Relaxed surfaces of Ba6Y2Al4O15 (P2/c)

Miller indices refer to the conventional cell with roughly a = 8.0 Å, b = 6.0 Å, c = 18.6 Å, beta = 91.7°. A slab's termination, or an adsorbate's site, needn't be the most stable one. Unless it was free, the lattice is the bulk crystal's, which may come from another functional.

A (013) slab (16 Al, 24 Ba, 60 O and 8 Y atoms), relaxed in r2SCAN with the first 24 atoms held:
108
Lattice="7.8407 0 0 -0.5137 25.511 0 0 0 24.4844" pbc="T T F"
O 5.508 4.99 10.626
O 5.251 17.181 11.211
Ba 3.792 14.871 11.943
O 1.752 16.89 12.045
O 2.222 3.575 12.071
Ba 7.656 5.995 12.147
Ba -0.128 14.672 12.149
O 6.004 8.173 12.224
Ba 3.865 10.337 12.206
Ba 7.399 18.736 12.162
Ba 3.719 18.87 12.234
O 5.734 21.091 12.231
Ba 0.128 1.737 12.335
Ba 3.976 6.072 12.278
O 1.837 8.236 12.261
Ba 0.185 10.414 12.337
O 1.593 20.829 12.253
Ba 3.608 23.05 12.25
Ba -0.072 23.184 12.322
O 5.618 12.834 12.413
O 5.575 25.03 12.44
Ba 4.049 1.538 12.541
O 2.076 24.739 13.273
O 2.333 11.419 13.858
O 1.941 12.806 8.008
O 2.152 0.066 8.078
Ba 3.873 14.461 8.09
O 5.691 16.762 8.136
O 5.969 3.531 8.208
Ba 7.238 18.713 8.177
Ba 4.183 1.596 8.285
Ba 0.525 1.905 8.296
Ba 0.254 14.507 8.356
Ba 4.365 5.691 8.576
O 2.596 3.293 9.018
O 2.334 15.695 9.48
Al 1.964 12.045 9.616
O 1.628 18.702 9.74
Al 1.66 24.812 9.675
Al 5.931 16.393 9.822
O 7.061 20.46 9.832
Al 6.288 3.59 9.932
O 4.337 7.908 9.931
O 5.805 14.603 9.899
O 7.534 7.874 9.963
O -0.163 16.683 10.019
Y 1.859 8.156 10.123
O 1.924 10.356 10.128
Y 1.773 20.924 10.114
O 2.184 5.845 10.248
O 3.594 12.656 10.192
O 3.944 20.794 10.169
O 1.593 23.101 10.161
O 0.583 0.014 10.336
Y 5.82 12.37 10.349
O 0.371 12.748 10.307
Al 1.553 17.04 10.255
O 5.755 23.034 10.277
Y 5.609 25.108 10.334
O 3.322 25.35 10.273
O 0.161 3.667 10.355
Al 1.861 4.128 10.375
Al 5.954 8.504 10.442
O 5.968 10.285 10.45
Al 5.616 21.298 10.441
O 5.923 1.913 10.471
O 1.873 6.124 14.034
Al 1.886 7.905 14.042
O 1.917 14.496 14.014
Al 1.711 20.622 14.043
Y 2.021 4.039 14.136
Al 5.98 12.281 14.109
O -0.161 12.742 14.13
O 7.258 16.395 14.148
O 7.47 3.661 14.177
O 5.657 10.564 14.236
O 4.005 16.57 14.211
Y 1.718 16.812 14.15
O 1.572 18.886 14.207
Al 5.774 24.88 14.23
O 4.247 3.753 14.293
O 5.734 18.819 14.324
O 3.383 21.126 14.315
O 5.917 6.053 14.357
Y 5.982 8.253 14.361
Y 5.554 20.996 14.371
O 0.306 8.534 14.522
O -0.351 25.237 14.465
O 2.036 1.806 14.586
O 3.504 8.501 14.554
Al 1.552 12.819 14.552
Al 1.91 0.016 14.662
O 0.266 21.46 14.652
O 5.699 23.218 14.744
Al 5.667 17.108 14.81
Al 5.876 4.364 14.868
O 5.506 0.714 15.005
O 5.244 13.116 15.466
Ba 3.476 10.718 15.908
Ba 7.587 1.902 16.129
Ba 7.316 14.504 16.188
Ba 3.658 14.813 16.199
O 1.872 12.878 16.276
Ba 0.089 23.207 16.307
O 1.636 25.158 16.349
Ba 3.968 1.948 16.394
O 5.689 16.343 16.406
O 5.899 3.603 16.477

A (013) slab (16 Al, 24 Ba, 60 O and 8 Y atoms), relaxed in r2SCAN with the first 64 atoms held:
108
Lattice="7.8407 0 0 -0.5137 25.511 0 0 0 24.4844" pbc="T T F"
O 2.152 0.066 6.828
O 1.941 12.806 6.758
Ba 3.873 14.461 6.84
O 5.691 16.762 6.886
Ba 7.238 18.713 6.927
Ba 4.183 1.596 7.035
Ba 0.525 1.905 7.046
O 5.969 3.531 6.958
Ba 0.254 14.507 7.106
Ba 4.365 5.691 7.326
O 2.596 3.293 7.768
O 2.334 15.695 8.23
Al 1.964 12.045 8.366
Al 1.66 24.812 8.425
O 1.628 18.702 8.49
O 5.805 14.603 8.649
Al 5.931 16.393 8.572
O 7.061 20.46 8.582
Al 6.288 3.59 8.682
O 4.337 7.908 8.681
O 7.534 7.874 8.713
O -0.163 16.683 8.769
Y 1.859 8.156 8.873
O 1.924 10.356 8.878
O 3.594 12.656 8.942
O 3.944 20.794 8.919
Y 1.773 20.924 8.864
O 1.593 23.101 8.911
O 2.184 5.845 8.998
Al 1.553 17.04 9.005
O 5.755 23.034 9.027
O 3.322 25.35 9.023
O 0.583 0.014 9.086
O 0.161 3.667 9.105
Al 1.861 4.128 9.125
Y 5.82 12.37 9.099
O 0.371 12.748 9.057
Y 5.609 25.108 9.084
O 5.923 1.913 9.221
Al 5.954 8.504 9.192
O 5.968 10.285 9.2
Al 5.616 21.298 9.191
O 5.508 4.99 9.376
O 5.251 17.181 9.961
Ba 3.792 14.871 10.693
O 2.222 3.575 10.821
O 1.752 16.89 10.795
Ba 7.656 5.995 10.897
Ba -0.128 14.672 10.899
Ba 7.399 18.736 10.912
Ba 3.976 6.072 11.028
O 1.837 8.236 11.011
O 6.004 8.173 10.974
Ba 3.865 10.337 10.956
Ba 3.719 18.87 10.984
O 1.593 20.829 11.003
O 5.734 21.091 10.981
Ba 3.608 23.05 11
Ba 0.128 1.737 11.085
Ba 0.185 10.414 11.087
Ba -0.072 23.184 11.072
O 5.618 12.834 11.163
O 5.575 25.03 11.19
Ba 4.049 1.538 11.291
O 2.153 24.934 12.052
O 2.366 11.649 12.477
O 1.867 6.147 12.799
Al 1.881 7.922 12.792
O 1.868 14.591 12.822
Al 1.71 20.649 12.795
O 7.455 3.688 12.914
Y 2.015 4.058 12.888
Al 5.966 12.305 12.863
O -0.185 12.789 12.901
O 7.236 16.428 12.889
Y 1.702 16.847 12.905
O 4.241 3.783 13.049
O 5.657 10.585 12.99
O 3.994 16.6 12.961
O 1.563 18.923 12.973
Al 5.78 24.899 12.983
O 5.913 6.085 13.112
Y 5.982 8.278 13.111
O 5.724 18.847 13.076
Y 5.552 21.017 13.122
O 3.382 21.162 13.056
O -0.335 25.24 13.207
O 0.312 8.585 13.268
O 3.487 8.555 13.287
Al 1.526 12.911 13.301
O 2 1.873 13.43
O 0.273 21.508 13.391
Al 1.909 0.08 13.456
O 5.695 23.236 13.491
Al 5.872 4.394 13.617
Al 5.653 17.136 13.558
O 5.529 0.737 13.768
O 5.213 13.141 14.212
Ba 3.443 10.795 14.598
Ba 7.576 1.938 14.899
Ba 7.291 14.543 14.942
O 1.856 12.901 15.023
Ba 3.643 14.854 14.961
Ba 0.078 23.238 15.072
O 1.621 25.175 15.131
Ba 3.982 1.986 15.157
O 5.899 3.649 15.232
O 5.673 16.381 15.159

A (013) slab with F added as an adsorbate (16 Al, 24 Ba, 1 F, 60 O and 8 Y atoms, net moment 1 μB), relaxed in r2SCAN with the first 64 atoms held:
109
Lattice="7.8407 0 0 -0.5137 25.511 0 0 0 24.4844" pbc="T T F"
O 2.152 0.066 6.828
O 1.941 12.806 6.758
Ba 3.873 14.461 6.84
O 5.691 16.762 6.886
Ba 7.238 18.713 6.927
Ba 4.183 1.596 7.035
Ba 0.525 1.905 7.046
O 5.969 3.531 6.958
Ba 0.254 14.507 7.106
Ba 4.365 5.691 7.326
O 2.596 3.293 7.768
O 2.334 15.695 8.23
Al 1.964 12.045 8.366
Al 1.66 24.812 8.425
O 1.628 18.702 8.49
O 5.805 14.603 8.649
Al 5.931 16.393 8.572
O 7.061 20.46 8.582
Al 6.288 3.59 8.682
O 4.337 7.908 8.681
O 7.534 7.874 8.713
O -0.163 16.683 8.769
Y 1.859 8.156 8.873
O 1.924 10.356 8.878
O 3.594 12.656 8.942
O 3.944 20.794 8.919
Y 1.773 20.924 8.864
O 1.593 23.101 8.911
O 2.184 5.845 8.998
Al 1.553 17.04 9.005
O 5.755 23.034 9.027
O 3.322 25.35 9.023
O 0.583 0.014 9.086
O 0.161 3.667 9.105
Al 1.861 4.128 9.125
Y 5.82 12.37 9.099
O 0.371 12.748 9.057
Y 5.609 25.108 9.084
O 5.923 1.913 9.221
Al 5.954 8.504 9.192
O 5.968 10.285 9.2
Al 5.616 21.298 9.191
O 5.508 4.99 9.376
O 5.251 17.181 9.961
Ba 3.792 14.871 10.693
O 2.222 3.575 10.821
O 1.752 16.89 10.795
Ba 7.656 5.995 10.897
Ba -0.128 14.672 10.899
Ba 7.399 18.736 10.912
Ba 3.976 6.072 11.028
O 1.837 8.236 11.011
O 6.004 8.173 10.974
Ba 3.865 10.337 10.956
Ba 3.719 18.87 10.984
O 1.593 20.829 11.003
O 5.734 21.091 10.981
Ba 3.608 23.05 11
Ba 0.128 1.737 11.085
Ba 0.185 10.414 11.087
Ba -0.072 23.184 11.072
O 5.618 12.834 11.163
O 5.575 25.03 11.19
Ba 4.049 1.538 11.291
O 2.155 24.935 12.052
O 2.335 11.589 12.485
O 1.909 14.546 12.709
O 1.868 6.144 12.798
Al 1.881 7.918 12.791
Al 1.707 20.637 12.79
O 7.455 3.686 12.916
Y 2.017 4.056 12.888
Al 5.955 12.301 12.868
O -0.198 12.805 12.914
O 7.192 16.398 12.92
O 1.561 18.91 12.935
O 5.661 10.573 12.977
Y 1.656 16.829 13.049
O 5.727 18.865 13.013
Al 5.782 24.904 12.982
O 4.241 3.78 13.052
O 5.914 6.081 13.111
Y 5.987 8.273 13.109
O 4.045 16.547 13.066
Y 5.548 21.04 13.116
O 3.379 21.157 13.06
Al 1.528 12.905 13.245
O -0.333 25.238 13.21
O 3.49 8.544 13.29
O 0.315 8.577 13.274
O 2 1.872 13.433
O 0.267 21.497 13.39
Al 1.91 0.08 13.457
Al 5.673 17.182 13.466
O 5.694 23.241 13.49
Al 5.872 4.39 13.618
O 5.532 0.742 13.766
O 5.183 13.088 14.228
Ba 3.45 10.771 14.581
Ba 7.578 1.937 14.903
O 1.805 12.912 14.987
Ba 7.351 14.514 14.961
Ba 3.555 14.758 15.081
Ba 0.093 23.229 15.073
O 1.627 25.171 15.13
Ba 3.984 1.986 15.158
O 5.901 3.648 15.234
F 1.437 16.272 15.221
O 5.527 16.566 15.15

A (013) slab with F added as an adsorbate (16 Al, 24 Ba, 1 F, 60 O and 8 Y atoms, net moment 1 μB), relaxed in r2SCAN with the first 64 atoms held:
109
Lattice="7.8407 0 0 -0.5137 25.511 0 0 0 24.4844" pbc="T T F"
O 2.152 0.066 6.828
O 1.941 12.806 6.758
Ba 3.873 14.461 6.84
O 5.691 16.762 6.886
Ba 7.238 18.713 6.927
Ba 4.183 1.596 7.035
Ba 0.525 1.905 7.046
O 5.969 3.531 6.958
Ba 0.254 14.507 7.106
Ba 4.365 5.691 7.326
O 2.596 3.293 7.768
O 2.334 15.695 8.23
Al 1.964 12.045 8.366
Al 1.66 24.812 8.425
O 1.628 18.702 8.49
O 5.805 14.603 8.649
Al 5.931 16.393 8.572
O 7.061 20.46 8.582
Al 6.288 3.59 8.682
O 4.337 7.908 8.681
O 7.534 7.874 8.713
O -0.163 16.683 8.769
Y 1.859 8.156 8.873
O 1.924 10.356 8.878
O 3.594 12.656 8.942
O 3.944 20.794 8.919
Y 1.773 20.924 8.864
O 1.593 23.101 8.911
O 2.184 5.845 8.998
Al 1.553 17.04 9.005
O 5.755 23.034 9.027
O 3.322 25.35 9.023
O 0.583 0.014 9.086
O 0.161 3.667 9.105
Al 1.861 4.128 9.125
Y 5.82 12.37 9.099
O 0.371 12.748 9.057
Y 5.609 25.108 9.084
O 5.923 1.913 9.221
Al 5.954 8.504 9.192
O 5.968 10.285 9.2
Al 5.616 21.298 9.191
O 5.508 4.99 9.376
O 5.251 17.181 9.961
Ba 3.792 14.871 10.693
O 2.222 3.575 10.821
O 1.752 16.89 10.795
Ba 7.656 5.995 10.897
Ba -0.128 14.672 10.899
Ba 7.399 18.736 10.912
Ba 3.976 6.072 11.028
O 1.837 8.236 11.011
O 6.004 8.173 10.974
Ba 3.865 10.337 10.956
Ba 3.719 18.87 10.984
O 1.593 20.829 11.003
O 5.734 21.091 10.981
Ba 3.608 23.05 11
Ba 0.128 1.737 11.085
Ba 0.185 10.414 11.087
Ba -0.072 23.184 11.072
O 5.618 12.834 11.163
O 5.575 25.03 11.19
Ba 4.049 1.538 11.291
O 2.027 24.983 11.958
O 2.367 11.653 12.472
O 1.898 6.107 12.816
Al 1.892 7.895 12.794
O 1.858 14.598 12.836
Al 1.678 20.677 12.815
O 4.351 3.828 12.865
Y 2.056 4.001 12.946
Al 5.967 12.311 12.863
O -0.184 12.785 12.9
O 7.228 16.425 12.887
Y 1.696 16.865 12.906
O 7.512 3.721 12.978
O 5.664 10.588 12.987
O 3.985 16.602 12.962
O 1.529 18.938 12.978
O 3.373 21.154 13.041
Al 5.742 24.919 12.954
O 5.959 6.116 13.086
Y 5.989 8.308 13.106
O 5.717 18.846 13.067
Y 5.55 21.02 13.119
O 3.498 8.538 13.283
O 0.324 8.56 13.272
Al 1.526 12.913 13.302
O -0.398 25.312 13.281
Al 1.87 0.059 13.43
O 0.234 21.55 13.411
O 5.621 23.262 13.449
Al 5.921 4.427 13.484
O 5.421 0.794 13.569
O 2.038 1.843 13.586
Al 5.647 17.14 13.552
O 5.209 13.141 14.211
Ba 3.44 10.803 14.598
Ba 7.49 1.854 14.936
Ba 7.291 14.558 14.935
O 5.511 3.624 15.039
O 1.864 12.885 15.022
Ba 3.639 14.861 14.962
O 1.694 24.984 15.043
O 5.668 16.381 15.154
Ba -0.187 23.338 15.189
Ba 4.088 1.041 15.53
F 5.949 25.458 16.303

A (013) slab (16 Al, 24 Ba, 60 O and 8 Y atoms), relaxed in HSE06+D4 with the first 64 atoms held:
108
Lattice="7.8407 0 0 -0.5137 25.511 0 0 0 24.4844" pbc="T T F"
O 2.152 0.066 6.828
O 1.941 12.806 6.758
Ba 3.873 14.461 6.84
O 5.691 16.762 6.886
Ba 7.238 18.713 6.927
Ba 4.183 1.596 7.035
Ba 0.525 1.905 7.046
O 5.969 3.531 6.958
Ba 0.254 14.507 7.106
Ba 4.365 5.691 7.326
O 2.596 3.293 7.768
O 2.334 15.695 8.23
Al 1.964 12.045 8.366
Al 1.66 24.812 8.425
O 1.628 18.702 8.49
O 5.805 14.603 8.649
Al 5.931 16.393 8.572
O 7.061 20.46 8.582
Al 6.288 3.59 8.682
O 4.337 7.908 8.681
O 7.534 7.874 8.713
O -0.163 16.683 8.769
Y 1.859 8.156 8.873
O 1.924 10.356 8.878
O 3.594 12.656 8.942
O 3.944 20.794 8.919
Y 1.773 20.924 8.864
O 1.593 23.101 8.911
O 2.184 5.845 8.998
Al 1.553 17.04 9.005
O 5.755 23.034 9.027
O 3.322 25.35 9.023
O 0.583 0.014 9.086
O 0.161 3.667 9.105
Al 1.861 4.128 9.125
Y 5.82 12.37 9.099
O 0.371 12.748 9.057
Y 5.609 25.108 9.084
O 5.923 1.913 9.221
Al 5.954 8.504 9.192
O 5.968 10.285 9.2
Al 5.616 21.298 9.191
O 5.508 4.99 9.376
O 5.251 17.181 9.961
Ba 3.792 14.871 10.693
O 2.222 3.575 10.821
O 1.752 16.89 10.795
Ba 7.656 5.995 10.897
Ba -0.128 14.672 10.899
Ba 7.399 18.736 10.912
Ba 3.976 6.072 11.028
O 1.837 8.236 11.011
O 6.004 8.173 10.974
Ba 3.865 10.337 10.956
Ba 3.719 18.87 10.984
O 1.593 20.829 11.003
O 5.734 21.091 10.981
Ba 3.608 23.05 11
Ba 0.128 1.737 11.085
Ba 0.185 10.414 11.087
Ba -0.072 23.184 11.072
O 5.618 12.834 11.163
O 5.575 25.03 11.19
Ba 4.049 1.538 11.291
O 2.174 24.938 12.04
O 2.366 11.646 12.451
O 1.875 6.139 12.782
Al 1.878 7.914 12.781
Al 5.976 12.294 12.846
O 1.872 14.591 12.779
Al 1.72 20.641 12.783
O 7.456 3.686 12.882
Y 2.02 4.057 12.867
O -0.178 12.787 12.875
O 7.243 16.428 12.861
O 3.994 16.594 12.932
Y 1.703 16.846 12.884
O 4.24 3.775 13.022
O 5.664 10.576 12.97
O 1.576 18.914 12.958
O 3.393 21.156 13.04
Al 5.79 24.892 12.969
O 5.908 6.08 13.085
Y 5.987 8.27 13.092
O 5.725 18.845 13.051
Y 5.549 21.012 13.104
O -0.324 25.237 13.172
O 0.303 8.564 13.254
O 3.476 8.56 13.283
Al 1.532 12.914 13.266
Al 1.914 0.084 13.428
O 2 1.877 13.404
O 0.293 21.506 13.383
Al 5.656 17.132 13.522
O 5.716 23.227 13.473
Al 5.872 4.388 13.583
O 5.549 0.726 13.761
O 5.228 13.132 14.189
Ba 3.444 10.801 14.553
Ba 7.578 1.941 14.848
Ba 7.291 14.54 14.891
Ba 3.66 14.84 14.898
O 1.869 12.911 14.982
Ba 0.099 23.243 15.026
Ba 3.996 1.983 15.105
O 5.677 16.362 15.113
O 1.622 25.178 15.099
O 5.9 3.633 15.19

A (013) slab with F added as an adsorbate (16 Al, 24 Ba, 1 F, 60 O and 8 Y atoms, net moment 1 μB), relaxed in HSE06+D4 with the first 64 atoms held:
109
Lattice="7.8407 0 0 -0.5137 25.511 0 0 0 24.4844" pbc="T T F"
O 2.152 0.066 6.828
O 1.941 12.806 6.758
Ba 3.873 14.461 6.84
O 5.691 16.762 6.886
Ba 7.238 18.713 6.927
Ba 4.183 1.596 7.035
Ba 0.525 1.905 7.046
O 5.969 3.531 6.958
Ba 0.254 14.507 7.106
Ba 4.365 5.691 7.326
O 2.596 3.293 7.768
O 2.334 15.695 8.23
Al 1.964 12.045 8.366
Al 1.66 24.812 8.425
O 1.628 18.702 8.49
O 5.805 14.603 8.649
Al 5.931 16.393 8.572
O 7.061 20.46 8.582
Al 6.288 3.59 8.682
O 4.337 7.908 8.681
O 7.534 7.874 8.713
O -0.163 16.683 8.769
Y 1.859 8.156 8.873
O 1.924 10.356 8.878
O 3.594 12.656 8.942
O 3.944 20.794 8.919
Y 1.773 20.924 8.864
O 1.593 23.101 8.911
O 2.184 5.845 8.998
Al 1.553 17.04 9.005
O 5.755 23.034 9.027
O 3.322 25.35 9.023
O 0.583 0.014 9.086
O 0.161 3.667 9.105
Al 1.861 4.128 9.125
Y 5.82 12.37 9.099
O 0.371 12.748 9.057
Y 5.609 25.108 9.084
O 5.923 1.913 9.221
Al 5.954 8.504 9.192
O 5.968 10.285 9.2
Al 5.616 21.298 9.191
O 5.508 4.99 9.376
O 5.251 17.181 9.961
Ba 3.792 14.871 10.693
O 2.222 3.575 10.821
O 1.752 16.89 10.795
Ba 7.656 5.995 10.897
Ba -0.128 14.672 10.899
Ba 7.399 18.736 10.912
Ba 3.976 6.072 11.028
O 1.837 8.236 11.011
O 6.004 8.173 10.974
Ba 3.865 10.337 10.956
Ba 3.719 18.87 10.984
O 1.593 20.829 11.003
O 5.734 21.091 10.981
Ba 3.608 23.05 11
Ba 0.128 1.737 11.085
Ba 0.185 10.414 11.087
Ba -0.072 23.184 11.072
O 5.618 12.834 11.163
O 5.575 25.03 11.19
Ba 4.049 1.538 11.291
O 2.175 24.939 12.041
O 2.332 11.577 12.454
O 1.912 14.536 12.665
O 1.872 6.134 12.779
Al 1.877 7.908 12.779
Al 1.717 20.627 12.779
O 7.457 3.682 12.885
Y 2.022 4.054 12.867
Al 5.962 12.29 12.851
O -0.193 12.798 12.882
O 7.192 16.391 12.897
O 1.574 18.9 12.918
O 4.242 3.773 13.021
O 5.659 10.566 12.965
Y 1.669 16.829 13.021
O 5.725 18.864 12.975
O 3.389 21.149 13.045
Al 5.791 24.898 12.969
O 5.91 6.077 13.083
Y 5.993 8.267 13.09
O 4.052 16.529 13.06
Y 5.544 21.038 13.096
Al 1.531 12.897 13.204
O -0.324 25.239 13.176
O 3.478 8.544 13.287
O 0.306 8.559 13.259
Al 1.915 0.085 13.43
O 2.001 1.877 13.407
Al 5.673 17.181 13.412
O 0.287 21.494 13.384
O 5.715 23.232 13.467
Al 5.872 4.386 13.582
O 5.55 0.728 13.765
O 5.211 13.09 14.21
Ba 3.433 10.759 14.536
Ba 7.577 1.943 14.853
O 1.806 12.909 14.939
Ba 7.365 14.486 14.904
Ba 3.553 14.728 15.006
Ba 0.112 23.236 15.027
Ba 3.995 1.981 15.11
O 5.521 16.601 15.125
O 1.627 25.173 15.098
O 5.899 3.633 15.19
F 1.445 16.244 15.182
